Relaxed point defects in RbPbBr3 (Pnma)

Each is one defect in a periodic cell, named by the atoms that it adds and removes. Nearby atoms may have rearranged, and its site needn't be the most stable one. Unless it was free, the lattice is the bulk crystal's, which may come from another functional.

One Br vacancy (Br35Pb12Rb12, charge +1), relaxed in r2SCAN+rVV10:
59
Lattice="9.3345 4.5615 0 -9.3345 9.1231 0 0 -4.5615 16.2638" pbc="T T T"
Br -3.239 5.697 0.135
Br 6.131 5.7 0.127
Br -3.198 10.274 0.206
Pb 1.563 1.147 0.868
Pb 1.577 5.696 0.997
Pb 1.589 10.248 0.988
Br -0.237 3.367 1.918
Br -0.233 7.976 1.91
Br -0.206 12.591 1.919
Rb -3.834 3.409 2.844
Rb 5.682 3.535 2.834
Rb -3.681 7.895 2.816
Br 2.921 5.637 3.512
Br -6.411 5.763 3.51
Br -1.747 5.691 4.616
Br -1.788 10.239 4.583
Br -1.687 1.173 4.654
Rb 0.87 7.984 5.305
Rb 0.772 3.513 5.425
Rb -8.601 7.883 5.419
Br 4.353 3.342 6.117
Br -5.008 8.069 6.125
Br -4.974 3.412 6.205
Pb -3.151 1.132 7.119
Pb 6.205 1.128 7.128
Pb -3.168 5.724 7.11
Br 1.44 1.146 7.967
Br -7.882 5.683 8.016
Br 1.452 5.718 8.029
Br -1.537 3.431 8.245
Br -1.487 7.965 8.234
Br 7.834 3.424 8.262
Pb 3.102 3.415 9.111
Pb -6.251 7.992 9.126
Pb 3.111 7.984 9.158
Br 4.927 1.133 10.036
Br -4.394 5.731 10.03
Br 4.942 5.683 10.035
Rb -0.859 1.139 10.939
Rb 8.474 1.134 10.911
Rb -0.853 5.703 10.939
Br 1.732 -1.159 11.642
Br 1.746 3.412 11.613
Br 1.73 8.007 11.668
Br -2.919 3.416 12.744
Br 6.431 3.401 12.757
Br -2.895 8.001 12.76
Rb 3.801 1.136 13.421
Rb -5.48 5.705 13.39
Rb 3.797 5.692 13.409
Br 0.257 1.148 14.355
Br 0.26 5.691 14.352
Br 0.388 -3.418 14.564
Pb -1.563 3.418 15.244
Pb -1.619 -1.083 15.288
Pb -1.608 7.923 15.289
Br 3.231 -1.167 16.122
Br -6.108 3.448 16.119
Br 3.213 3.41 16.133

One Br vacancy (Br35Pb12Rb12, charge -1), relaxed in r2SCAN+rVV10:
59
Lattice="9.3345 4.5615 0 -9.3345 9.1231 0 0 -4.5615 16.2638" pbc="T T T"
Br 6.104 5.591 0.139
Br -3.291 5.675 0.138
Br -3.261 10.403 0.186
Pb 1.329 5.709 0.753
Pb 1.503 1.161 0.941
Pb 1.513 10.254 0.95
Br -0.32 3.445 1.916
Br -0.31 7.979 1.931
Br -0.267 12.539 1.935
Rb -3.883 3.322 2.715
Rb -3.811 8.049 2.742
Rb 5.421 3.462 2.789
Br 2.894 1.138 3.502
Br -6.38 5.705 3.474
Br 2.883 5.702 3.513
Br -1.734 1.142 4.622
Br -1.788 5.701 4.626
Br -1.734 10.265 4.644
Rb 0.892 3.457 5.246
Rb 0.908 7.956 5.248
Rb -8.448 7.974 5.267
Br -4.925 3.444 6.232
Br 4.4 3.394 6.26
Br -4.932 7.983 6.251
Pb -3.109 1.141 7.107
Pb 6.261 1.125 7.148
Pb -3.087 5.711 7.146
Br 1.475 1.122 7.968
Br -7.876 5.731 8.001
Br 1.439 5.693 8.004
Br -1.459 3.411 8.277
Br 7.87 3.423 8.278
Br -1.45 7.983 8.336
Pb 3.075 3.409 9.148
Pb 3.076 7.984 9.13
Pb -6.233 7.99 9.186
Br 4.898 5.697 10.014
Br 4.95 1.172 10.055
Br -4.411 5.673 10.073
Rb -0.837 1.141 10.884
Rb 8.489 1.178 11.049
Rb -0.858 5.654 11.051
Br 1.77 -1.042 11.726
Br 1.754 3.321 11.71
Br 1.748 7.988 11.658
Br 6.548 3.583 12.738
Br -2.893 7.96 12.726
Br -2.804 3.265 12.753
Rb 3.812 5.705 13.433
Rb 4.049 1.2 13.487
Rb -5.412 5.645 13.509
Br 0.279 -3.374 14.378
Br 0.275 5.62 14.388
Pb -1.292 -0.705 15.258
Pb -1.321 2.984 15.276
Pb -1.602 7.971 15.329
Br 3.02 -1.116 15.952
Br 3.116 3.415 16.012
Br -6.17 3.418 16.132

One Pb vacancy (Br36Pb11Rb12, charge -2), relaxed in r2SCAN+rVV10:
59
Lattice="9.3345 4.5615 0 -9.3345 9.1231 0 0 -4.5615 16.2638" pbc="T T T"
Br -3.132 5.642 0.082
Br 6.21 5.763 0.149
Br -3.24 10.25 0.053
Pb 1.559 5.634 0.981
Pb 1.539 10.339 0.971
Br -0.278 3.483 1.886
Br -0.376 7.98 1.906
Br -0.349 12.442 1.861
Rb 5.401 3.354 2.709
Rb -3.96 8.03 2.699
Rb -3.772 3.45 2.767
Br -6.396 5.657 3.517
Br 2.958 5.752 3.52
Br 3.029 1.14 3.662
Br -1.793 1.117 4.608
Br -1.758 5.718 4.679
Br -1.749 10.257 4.672
Rb 0.927 3.358 5.122
Rb -8.411 8.043 5.106
Rb 0.857 7.984 5.228
Br -4.878 3.424 6.242
Br 4.434 3.523 6.278
Br -4.893 7.877 6.282
Pb 6.187 1.144 7.107
Pb -3.045 1.146 7.152
Pb -3.058 5.691 7.191
Br -7.869 5.703 7.939
Br 1.447 5.722 7.928
Br 1.455 1.121 7.951
Br 7.863 3.384 8.311
Br -1.479 8.022 8.325
Br -1.424 3.414 8.381
Pb 3.05 3.427 9.103
Pb -6.256 7.974 9.129
Pb 3.084 7.987 9.115
Br 4.877 1.164 10.049
Br 4.895 5.682 10.043
Br -4.455 5.7 10.09
Rb -0.894 1.128 11.015
Rb 8.426 1.127 11.028
Rb -0.913 5.717 11.02
Br 1.722 -1.138 11.634
Br 1.722 3.434 11.628
Br 1.734 7.957 11.608
Br -2.954 3.428 12.75
Br 6.467 3.419 12.789
Br -2.949 7.964 12.779
Rb 3.858 1.17 13.474
Rb 3.849 5.662 13.479
Rb -5.616 5.706 13.679
Br 0.278 -3.487 14.309
Br 0.296 1.199 14.325
Br 0.25 5.691 14.333
Pb -1.359 -1.214 15.336
Pb -1.575 3.416 15.307
Pb -1.473 8.042 15.33
Br 3.182 -0.995 16.085
Br -6.169 3.276 16.077
Br 3.2 3.421 16.099

One Pb vacancy (Br36Pb11Rb12, charge -1, atomic moments summing to 0.8 μB), relaxed in r2SCAN+rVV10:
59
Lattice="9.3345 4.5615 0 -9.3345 9.1231 0 0 -4.5615 16.2638" pbc="T T T"
Br -3.142 5.623 0.093
Br 6.202 5.785 0.143
Br -3.254 10.242 0.073
Pb 1.559 5.613 0.979
Pb 1.524 10.355 0.981
Br -0.238 3.461 1.888
Br -0.319 7.999 1.891
Br -0.307 12.448 1.875
Rb 5.437 3.372 2.726
Rb -3.919 8.012 2.727
Rb -3.764 3.449 2.787
Br -6.424 5.662 3.488
Br 2.938 5.742 3.494
Br 3.018 1.145 3.671
Br -1.773 1.119 4.584
Br -1.762 10.248 4.648
Br -1.754 5.73 4.651
Rb 0.904 3.385 5.174
Rb -8.436 8.023 5.17
Rb 0.847 7.986 5.262
Br -4.896 3.425 6.223
Br 4.412 3.507 6.236
Br -4.917 7.887 6.238
Pb -3.064 1.14 7.131
Pb 6.184 1.139 7.106
Pb -3.065 5.702 7.174
Br 1.446 1.117 7.948
Br 1.435 5.721 7.938
Br -7.869 5.704 7.954
Br -1.443 3.4 8.339
Br 7.855 3.388 8.28
Br -1.488 8.029 8.31
Pb 3.046 3.422 9.106
Pb -6.248 7.976 9.137
Pb 3.088 7.983 9.128
Br 4.897 1.173 10.044
Br 4.925 5.671 10.025
Br -4.434 5.7 10.082
Rb -0.881 1.124 10.999
Rb 8.438 1.131 11.014
Rb -0.904 5.716 11.005
Br 1.73 -1.139 11.642
Br 1.719 3.441 11.635
Br 1.74 7.953 11.634
Br -2.957 3.428 12.747
Br 6.478 3.425 12.809
Br -2.947 7.963 12.785
Rb 3.849 1.18 13.457
Rb 3.841 5.66 13.459
Rb -5.623 5.705 13.661
Br 0.279 -3.495 14.316
Br 0.312 1.2 14.341
Br 0.259 5.688 14.373
Pb -1.355 -1.216 15.323
Pb -1.598 3.41 15.283
Pb -1.498 8.047 15.311
Br 3.212 -0.975 16.11
Br -6.173 3.253 16.118
Br 3.151 3.443 16.151

One interstitial Br atom (Br37Pb12Rb12, charge +1), loosely relaxed in r2SCAN+rVV10:
61
Lattice="9.3345 4.5615 0 -9.3345 9.1231 0 0 -4.5615 16.2638" pbc="T T T"
Br -3.271 5.716 0.086
Br 6.142 5.688 0.056
Br -3.214 10.276 0.109
Pb 1.42 1.157 0.677
Pb 1.622 10.227 0.945
Pb 1.56 5.687 0.979
Br -0.272 12.493 1.815
Br -0.271 3.392 1.896
Br -0.231 8.004 1.872
Rb 5.721 3.565 2.698
Rb -3.822 3.401 2.795
Rb -3.652 7.883 2.751
Br -6.705 9.221 3.247
Br -6.405 5.618 3.482
Br 2.924 5.667 3.485
Br -1.767 5.731 4.595
Br -1.84 10.217 4.611
Br -1.685 1.178 4.667
Br 3.522 1.926 4.651
Rb 0.881 7.988 5.285
Rb 0.67 3.576 5.404
Rb -8.717 7.812 5.532
Br -4.879 3.428 6.234
Br -4.965 7.789 6.232
Br 4.395 3.79 6.274
Pb 6.113 1.073 7.122
Pb -3.09 5.709 7.14
Pb -2.963 1.305 7.226
Br 1.464 1.117 7.97
Br -7.881 5.661 8.076
Br 1.406 5.776 8.052
Br -1.526 8.104 8.203
Br 7.761 3.356 8.278
Br -1.377 3.429 8.363
Pb 3.025 3.427 9.217
Pb -6.239 7.96 9.16
Pb 3.124 7.98 9.174
Br 4.898 1.164 10.034
Br -4.356 5.716 10.02
Br 4.934 5.667 10.038
Rb 8.467 1.152 10.925
Rb -0.848 1.095 10.977
Rb -0.845 5.743 10.966
Br 1.753 -1.148 11.66
Br 1.718 3.41 11.693
Br 1.752 8.001 11.66
Br -2.899 3.415 12.7
Br 6.384 3.419 12.715
Br -2.92 7.994 12.689
Rb 3.818 1.12 13.428
Rb -5.47 5.708 13.374
Rb 3.816 5.708 13.415
Br 0.234 -3.375 14.275
Br 0.254 1.134 14.341
Br 0.268 5.671 14.322
Pb -1.639 -1.084 15.229
Pb -1.57 3.419 15.214
Pb -1.579 7.928 15.191
Br -6.191 3.473 15.979
Br 3.212 -1.175 16.118
Br 3.217 3.371 16.087

One interstitial Br atom (Br37Pb12Rb12, charge -1), loosely relaxed in r2SCAN+rVV10:
61
Lattice="9.3345 4.5615 0 -9.3345 9.1231 0 0 -4.5615 16.2638" pbc="T T T"
Br 6.231 5.533 0.173
Br -3.268 10.358 0.184
Pb 2.079 10.236 0.73
Pb 1.845 1.086 0.86
Pb 1.291 5.656 1.13
Br -1.708 5.732 1.578
Br 0.079 12.414 1.785
Br 0.094 8.536 1.895
Br -0.077 2.852 1.997
Rb -3.733 3.296 2.834
Rb 5.582 3.438 2.822
Rb -3.516 8.101 3.038
Br -6.059 5.781 3.401
Br 3.162 1.097 3.492
Br 2.92 5.664 3.541
Br -1.658 1.017 4.669
Br -1.603 10.382 4.741
Br -1.479 5.739 4.977
Rb -8.251 7.974 5.113
Rb 0.984 3.339 5.229
Rb 1.062 8.085 5.179
Br -4.812 3.448 6.219
Br 4.483 3.407 6.231
Br -4.802 7.971 6.295
Pb -3.021 1.125 7.151
Pb 6.33 1.163 7.216
Pb -2.997 5.705 7.312
Br 1.465 1.09 7.836
Br -7.876 5.742 7.864
Br 1.436 5.718 7.895
Br -1.425 3.373 8.421
Br 7.889 3.441 8.407
Br -1.443 8.018 8.471
Pb 3.015 3.385 9.021
Pb 3.023 8.007 9.031
Pb -6.27 7.996 9.105
Br 4.859 5.682 9.934
Br 4.865 1.161 10.028
Br -4.502 5.706 10.092
Rb -1.021 1.123 11.086
Rb 8.43 1.211 11.062
Rb -0.911 5.686 11.082
Br 1.629 3.286 11.512
Br 1.599 8.091 11.51
Br 1.68 -1.051 11.594
Br -2.976 3.482 12.739
Br 6.379 3.344 12.753
Br -2.84 8.038 12.794
Rb 3.486 5.707 12.969
Rb -5.498 5.947 13.347
Rb 3.794 1.131 13.423
Br 0.179 -3.201 14.439
Br 0.097 1.153 14.396
Br 0.204 5.4 14.431
Pb -1.38 7.924 15.302
Pb -1.799 -1.025 15.408
Pb -1.886 3.214 15.42
Br -6.345 3.538 15.365
Br -4.008 1.039 15.555
Br 3.121 -0.99 16.078
Br 3.173 2.999 16.181

One interstitial Rb atom (Br36Pb12Rb13, charge +1), relaxed in r2SCAN+rVV10:
61
Lattice="9.3345 4.5615 0 -9.3345 9.1231 0 0 -4.5615 16.2638" pbc="T T T"
Br -6.349 7.632 0.077
Br 5.607 6.165 0.173
Br -2.831 10.049 0.415
Pb 1.776 5.644 0.785
Pb 1.704 1.095 0.933
Pb 0.649 10.525 1.076
Rb 4.075 8.85 1.457
Br 0.038 3.495 1.845
Br 8.733 3.934 1.871
Br -0.171 7.57 1.898
Rb 5.455 3.332 2.897
Rb -3.762 7.905 2.919
Rb -2.951 2.951 3.311
Br 3.156 5.946 3.317
Br 2.913 1.054 3.511
Br -7.019 5.921 3.486
Br -1.662 10.264 4.559
Br -1.63 5.664 4.693
Br -1.393 0.89 5.037
Rb 1.039 3.427 5.345
Rb 0.896 7.96 5.328
Rb -8.355 7.932 5.614
Br -4.823 3.426 6.15
Br 4.443 3.47 6.222
Br -4.872 7.914 6.216
Pb 6.269 1.133 7.093
Pb -3.029 5.675 7.194
Pb -3.053 1.112 7.335
Br 1.492 5.727 7.968
Br 1.503 1.133 8.092
Br -7.823 5.653 8.076
Br -1.399 3.41 8.328
Br -1.441 8.018 8.255
Br 7.873 3.363 8.384
Pb 3.093 3.447 9.145
Pb 3.168 7.965 9.098
Pb -6.158 7.953 9.167
Br 4.952 1.188 9.979
Br -4.34 5.659 10.044
Br 4.962 5.692 10.121
Rb -0.865 5.797 10.922
Rb -0.817 1.136 10.96
Rb 8.47 1.112 10.986
Br 1.771 -1.227 11.628
Br 1.666 3.534 11.612
Br 1.785 8.024 11.566
Br -3.146 8.056 12.641
Br 6.384 3.43 12.743
Br -2.783 3.501 12.756
Rb 3.693 1.225 13.288
Rb -5.541 5.619 13.361
Rb 3.853 5.874 13.356
Br 0.302 0.86 14.251
Br -0.086 6.339 14.3
Br 0.037 -3.533 14.424
Pb -1.152 3.477 15.085
Pb -1.623 -1.14 15.222
Pb -2.11 8.177 15.258
Br 2.154 3.714 15.357
Br 3.514 -1.339 16.037
Br -3.026 1.393 16.14

One interstitial Pb atom (Br36Pb13Rb12, charge +2), loosely relaxed in r2SCAN+rVV10:
61
Lattice="9.3345 4.5615 0 -9.3345 9.1231 0 0 -4.5615 16.2638" pbc="T T T"
Br -3.272 10.297 0.217
Br 5.773 5.633 0.333
Pb 2.829 5.82 0.539
Br -2.955 5.758 0.73
Pb 1.68 0.968 0.871
Pb 1.748 10.446 0.918
Br -0.217 12.535 1.844
Br -0.542 2.693 1.899
Br -0.263 8.48 1.949
Pb -0.307 5.582 1.956
Rb 5.582 3.341 3.007
Rb -3.864 8.145 3.005
Rb -3.882 3.329 3.09
Br 2.873 1.182 3.448
Br 2.724 5.605 3.474
Br -6.343 5.744 3.472
Br -1.588 5.673 4.534
Br -1.8 1.037 4.737
Br -1.721 10.294 4.694
Rb -8.474 7.981 5.31
Rb 0.835 3.254 5.418
Rb 0.893 8.101 5.374
Br 4.305 3.409 6.25
Br -5.003 3.438 6.276
Br -4.976 7.954 6.279
Pb -3.174 1.098 7.208
Pb 6.192 1.155 7.16
Pb -3.146 5.698 7.236
Br 1.384 5.693 7.948
Br -7.948 5.738 8.024
Br 1.392 1.096 8.057
Br -1.511 3.41 8.263
Br 7.804 3.426 8.294
Br -1.512 7.965 8.259
Pb 2.964 7.958 9.107
Pb 3.002 3.426 9.152
Pb -6.312 7.99 9.152
Br -4.371 5.646 9.906
Br 4.893 1.17 9.993
Br 4.86 5.719 10.018
Rb -0.906 1.144 10.946
Rb 8.393 1.157 10.914
Rb -0.896 5.701 10.926
Br 1.59 8.049 11.618
Br 1.646 -1.138 11.676
Br 1.624 3.413 11.697
Br 6.366 3.484 12.712
Br -2.994 7.956 12.71
Br -2.887 3.414 12.79
Rb 3.697 5.857 13.142
Rb 3.765 1.15 13.163
Rb -5.547 5.626 13.199
Br 0.043 -3.383 14.359
Br 0.16 5.812 14.366
Br 0.272 1.062 14.872
Pb -1.763 -1.26 15.244
Pb -1.726 7.951 15.247
Pb -1.611 3.62 15.302
Br 3.159 -1.36 15.727
Br 3.555 3.865 15.786
Br -5.883 3.392 15.961

One interstitial Pb atom (Br36Pb13Rb12, charge +1, atomic moments summing to 0.5 μB), loosely relaxed in r2SCAN+rVV10:
61
Lattice="9.3345 4.5615 0 -9.3345 9.1231 0 0 -4.5615 16.2638" pbc="T T T"
Br 5.938 5.723 0.008
Br -3.193 10.233 0.108
Pb 2.372 5.811 0.333
Br -2.772 5.716 0.583
Pb 1.677 0.91 0.942
Pb 1.676 10.459 0.98
Br -0.48 2.7 1.91
Br -0.328 12.556 1.898
Br -0.345 8.516 2.001
Pb -0.189 5.604 2.161
Rb 5.502 3.41 2.84
Rb -3.928 3.344 2.924
Rb -3.846 8.087 2.944
Br 2.753 5.651 3.372
Br 2.896 1.146 3.507
Br -6.389 5.764 3.529
Br -1.844 1.069 4.723
Br -1.792 10.347 4.701
Br -1.81 5.695 4.79
Rb -8.511 8 5.322
Rb 0.802 3.307 5.401
Rb 0.831 8.083 5.381
Br -5.022 3.415 6.233
Br 4.306 3.428 6.206
Br -4.995 7.986 6.271
Pb -3.201 1.12 7.194
Pb 6.156 1.168 7.165
Pb -3.245 5.7 7.29
Br 1.385 1.118 8.048
Br -7.96 5.736 8.024
Br 1.365 5.692 7.968
Br -1.556 3.416 8.297
Br 7.781 3.435 8.311
Br -1.558 7.971 8.297
Pb 3.024 3.436 9.122
Pb 2.983 7.963 9.111
Pb -6.304 7.979 9.156
Br 4.872 1.17 10.02
Br 4.846 5.727 10.049
Br -4.483 5.647 10.071
Rb -0.89 1.142 10.943
Rb 8.402 1.145 10.931
Rb -0.91 5.686 10.945
Br 1.683 3.438 11.641
Br 1.629 8.001 11.607
Br 1.685 -1.172 11.66
Br -2.963 7.943 12.701
Br -2.88 3.399 12.813
Br 6.41 3.468 12.757
Rb 3.843 1.142 13.234
Rb 3.74 5.794 13.24
Rb -5.543 5.62 13.337
Br 0.219 -3.487 14.33
Br 0.33 1.125 14.317
Br 0.254 5.8 14.352
Pb -1.526 -1.262 15.211
Pb -1.682 7.982 15.246
Pb -1.457 3.547 15.255
Br 3.209 -1.425 15.966
Br 3.497 3.933 16.02
Br -5.854 3.34 16.058

Br in place of one Rb atom (Br37Pb12Rb11, charge +2), loosely relaxed in r2SCAN+rVV10:
60
Lattice="9.3345 4.5615 0 -9.3345 9.1231 0 0 -4.5615 16.2638" pbc="T T T"
Br 3.224 3.238 0.02
Br 6.205 5.508 0.14
Br -2.836 5.803 0.5
Pb 1.705 10.269 0.925
Pb 1.591 1.007 1.026
Pb 1.471 5.393 1.04
Br -0.149 7.994 1.754
Br -0.234 12.255 1.762
Br -0.319 3.215 1.915
Rb 5.509 3.328 2.823
Rb -3.805 8.04 2.9
Rb -3.73 3.341 2.986
Br -6.377 5.698 3.455
Br 2.934 5.662 3.467
Br 2.878 1.068 3.556
Br -1.721 0.997 4.568
Br -1.736 5.723 4.593
Br -1.767 10.229 4.61
Rb 0.867 7.976 5.233
Rb 0.824 3.384 5.29
Rb -8.497 7.903 5.292
Br -4.962 3.422 6.247
Br 4.306 3.375 6.269
Br -5.011 7.911 6.352
Pb -3.103 1.09 7.058
Pb 6.209 1.107 7.119
Pb -3.071 5.668 7.107
Br 1.492 1.094 8.039
Br -7.865 5.734 8.015
Br 1.478 5.659 7.985
Br -1.439 3.358 8.191
Br 7.848 3.399 8.226
Br -1.439 7.984 8.212
Pb 3.069 3.398 9.136
Pb 3.039 7.992 9.114
Pb -6.292 7.965 9.222
Br 4.904 5.676 9.922
Br 4.831 1.107 10.024
Br -4.447 5.727 10.02
Rb -0.903 5.717 10.842
Rb -0.875 1.122 10.898
Rb 8.382 1.135 10.885
Br 1.619 3.472 11.52
Br 1.631 -1.225 11.631
Br 1.673 8.059 11.602
Br 6.427 3.438 12.64
Br -2.934 3.424 12.681
Br -2.887 7.986 12.66
Rb 3.733 5.746 13.111
Rb -5.52 5.816 13.428
Br 0.294 5.716 14.241
Br 0.26 -3.434 14.319
Br 0.232 0.998 14.297
Br 2.687 2.697 15.034
Pb -1.653 -1.309 15.146
Pb -1.448 3.449 15.122
Pb -1.571 7.951 15.12
Br -5.987 3.419 16.093
Br 4.409 4.143 16.053
Br -3.099 5.678 16.233

Br in place of one Rb atom (Br37Pb12Rb11, charge +4), loosely relaxed in r2SCAN+rVV10:
60
Lattice="9.3345 4.5615 0 -9.3345 9.1231 0 0 -4.5615 16.2638" pbc="T T T"
Br -3.261 10.212 0.034
Br 3.096 3.285 0.166
Br 6.771 5.577 0.809
Pb 1.509 5.515 0.9
Pb 1.863 10.183 0.88
Pb 1.345 1.011 1.114
Br -0.074 7.8 1.657
Br -0.337 3.626 1.752
Br -0.169 12.013 1.796
Rb -3.843 7.951 2.73
Rb 5.434 3.254 2.918
Rb -3.796 3.464 2.895
Br 2.835 5.696 3.332
Br -6.407 5.735 3.491
Br 2.782 0.977 3.557
Br -1.706 1.087 4.532
Br -1.776 10.122 4.529
Br -1.744 5.778 4.578
Rb 0.89 8.012 5.247
Rb 0.826 3.399 5.264
Rb -8.587 7.907 5.293
Br 4.299 3.435 6.212
Br -4.913 3.568 6.229
Br -5.088 7.924 6.56
Pb -3.131 1.159 6.991
Pb 6.245 1.213 7.041
Pb -2.931 5.667 7.104
Br 1.533 5.791 8.033
Br 1.526 0.951 8.117
Br -1.329 3.356 8.139
Br -1.333 8.177 8.135
Br 7.736 3.428 8.228
Br -7.825 6.035 8.238
Pb 3.128 -1.041 9.173
Pb 3.098 3.543 9.246
Pb 3.127 8.001 9.179
Br 4.879 0.99 9.926
Br 4.924 5.79 9.966
Br -4.451 6.119 10.085
Rb -0.747 5.734 10.846
Rb -0.833 1.275 10.897
Rb 8.523 1.199 10.955
Br 1.871 -0.952 11.534
Br 1.747 8.006 11.641
Br 1.72 3.465 11.667
Br 6.531 3.579 12.419
Br -2.998 3.633 12.568
Br 5.842 -0.596 13.007
Rb 3.805 5.693 13.329
Rb -5.682 5.785 13.491
Br 4.542 1.122 14.244
Br 0.18 -3.374 14.369
Br 0.218 5.664 14.365
Br 0.276 0.897 14.528
Pb -1.853 -1.227 15.071
Pb -1.687 3.416 15.093
Pb -1.547 7.933 15.402
Br 3.322 2.828 15.758
Br -6.227 3.542 16.156
Br -3.423 1.117 16.254

Br in place of one Rb atom (Br37Pb12Rb11, charge -2), loosely relaxed in r2SCAN+rVV10:
60
Lattice="9.3345 4.5615 0 -9.3345 9.1231 0 0 -4.5615 16.2638" pbc="T T T"
Pb 2.283 5.585 0.107
Br -3.033 10.173 0.086
Br -3.207 6.056 0.15
Br 3.317 2.845 0.399
Br 6.276 5.502 0.563
Pb 1.688 10.24 0.998
Pb 1.199 1.118 1.197
Br -0.276 3.715 1.728
Br -0.026 7.879 1.691
Br -0.352 12.215 2.051
Rb -3.827 8.084 2.797
Rb -3.73 3.451 2.862
Rb 5.528 3.289 2.997
Br 3.062 5.698 3.274
Br 2.757 1.039 3.643
Br -6.315 5.754 3.573
Br -1.651 1.179 4.637
Br -1.764 5.782 4.633
Br -1.728 10.11 4.714
Rb 1 7.892 5.039
Rb 0.937 3.563 5.085
Rb -8.532 7.912 5.317
Br -4.89 3.376 6.219
Br -4.919 8.018 6.214
Br 4.433 3.427 6.256
Pb -3.052 1.141 7.139
Pb -3.138 5.737 7.137
Pb 6.216 1.107 7.219
Br -7.883 5.614 7.804
Br 1.395 1.222 7.877
Br 1.47 5.718 7.89
Br 7.88 3.401 8.305
Br -1.504 3.477 8.284
Br -1.486 7.955 8.323
Pb -6.389 7.99 9.069
Pb 3.049 8.01 9.116
Pb 3.043 3.403 9.159
Br 4.818 1.066 10.026
Br 4.894 5.731 9.979
Br -4.495 5.778 10.015
Rb -0.845 5.706 10.944
Rb 8.268 1.122 11.044
Rb -0.894 1.199 10.958
Br 1.461 -1.25 11.412
Br 1.639 3.491 11.592
Br 1.709 8.093 11.618
Br 6.388 3.527 12.623
Br -2.951 3.515 12.717
Br -2.691 7.843 12.751
Rb 3.831 5.737 13.407
Rb -5.617 6.197 13.488
Br 3.714 0.732 13.959
Br -0.011 0.864 14.303
Br 0.437 5.794 14.371
Br 0.119 -3.185 14.458
Pb -1.406 3.422 15.191
Pb -1.953 -1.124 15.319
Pb -1.507 7.981 15.33
Br -6.296 3.637 16.141
Br 3.615 3.702 16.209

Br in place of one Rb atom (Br37Pb12Rb11, charge +1, atomic moments summing to 0.8 μB), loosely relaxed in r2SCAN+rVV10:
60
Lattice="9.3345 4.5615 0 -9.3345 9.1231 0 0 -4.5615 16.2638" pbc="T T T"
Br 3.21 3.245 0.023
Br -3.114 10.227 0.016
Br 6.182 5.524 0.196
Br -2.853 5.803 0.532
Pb 1.686 10.275 0.929
Pb 1.576 1.007 1.014
Pb 1.449 5.396 1.039
Br -0.147 7.993 1.794
Br -0.217 12.252 1.829
Br -0.319 3.216 1.945
Rb 5.51 3.321 2.826
Rb -3.802 8.045 2.905
Rb -3.724 3.332 2.976
Br 2.876 1.066 3.544
Br -6.365 5.689 3.455
Br 2.93 5.665 3.465
Br -1.713 0.998 4.576
Br -1.723 5.711 4.594
Br -1.755 10.221 4.617
Rb 0.868 7.974 5.248
Rb 0.835 3.379 5.305
Rb -8.486 7.902 5.299
Br -4.958 3.418 6.216
Br 4.337 3.381 6.216
Br -4.988 7.923 6.279
Pb -3.111 1.089 7.069
Pb 6.194 1.108 7.127
Pb -3.086 5.678 7.11
Br 1.466 5.674 7.949
Br 1.47 1.092 7.991
Br -7.878 5.716 7.974
Br -1.458 3.365 8.197
Br 7.848 3.398 8.222
Br -1.456 7.979 8.216
Pb 3.065 3.383 9.116
Pb 3.046 7.992 9.095
Pb -6.275 7.967 9.193
Br 4.924 5.679 9.92
Br 4.867 1.116 10.014
Br -4.428 5.7 10.01
Rb -0.894 5.715 10.846
Rb -0.871 1.124 10.897
Rb 8.395 1.133 10.89
Br 1.608 3.46 11.507
Br 1.629 -1.212 11.594
Br 1.681 8.063 11.596
Br 6.446 3.441 12.65
Br -2.931 3.423 12.705
Br -2.866 7.972 12.665
Rb 3.729 5.735 13.092
Rb -5.52 5.841 13.409
Br 0.259 -3.398 14.326
Br 0.221 0.983 14.315
Br 0.309 5.707 14.254
Br 2.676 2.698 15.04
Pb -1.45 3.465 15.142
Pb -1.572 7.956 15.144
Pb -1.661 -1.316 15.167
Br -6.017 3.42 16.074
Br 4.399 4.15 16.055

Br in place of one Rb atom (Br37Pb12Rb11, charge +3, atomic moments summing to 0.8 μB), loosely relaxed in r2SCAN+rVV10:
60
Lattice="9.3345 4.5615 0 -9.3345 9.1231 0 0 -4.5615 16.2638" pbc="T T T"
Br -3.205 10.17 0.016
Br 3.113 3.185 0.15
Br 6.744 5.515 0.803
Pb 1.549 5.528 0.88
Pb 1.834 10.174 0.871
Pb 1.306 1.048 1.106
Br -0.15 7.899 1.639
Br -0.362 3.629 1.788
Br -0.167 11.979 1.824
Rb -3.851 7.97 2.727
Rb 5.383 3.24 2.912
Rb -3.8 3.441 2.887
Br 2.865 5.716 3.385
Br -6.398 5.725 3.488
Br 2.763 0.982 3.558
Br -1.713 1.071 4.554
Br -1.778 5.785 4.594
Br -1.816 10.143 4.57
Rb 0.827 3.425 5.241
Rb 0.873 8.007 5.209
Rb -8.579 7.889 5.303
Br 4.304 3.447 6.224
Br -4.914 3.567 6.26
Br -5.072 7.907 6.546
Pb -3.129 1.158 7.013
Pb 6.213 1.202 7.077
Pb -2.949 5.689 7.123
Br 1.536 5.807 8.01
Br 1.562 0.96 8.106
Br -1.326 3.369 8.136
Br 7.759 3.432 8.227
Br -7.795 5.995 8.234
Br -1.34 8.164 8.177
Pb 3.099 3.536 9.211
Pb 3.128 8.002 9.179
Pb -6.186 8.069 9.201
Br 4.879 1.009 9.989
Br 4.925 5.793 9.964
Br -4.428 6.07 10.119
Rb -0.753 5.756 10.835
Rb 8.519 1.207 10.949
Rb -0.83 1.274 10.882
Br 1.853 -0.961 11.554
Br 1.724 3.469 11.634
Br 1.752 8.022 11.648
Br 6.526 3.566 12.414
Br -2.988 3.65 12.569
Br 5.867 -0.643 13.032
Rb 3.827 5.696 13.329
Rb -5.674 5.786 13.512
Br 4.537 1.151 14.243
Br 0.243 5.661 14.33
Br 0.159 -3.365 14.351
Br 0.204 0.858 14.396
Pb -1.854 -1.222 15.09
Pb -1.621 3.37 15.098
Pb -1.543 7.915 15.403
Br 3.402 2.957 15.698
Br -6.264 3.556 16.139
Br -3.397 1.17 16.26
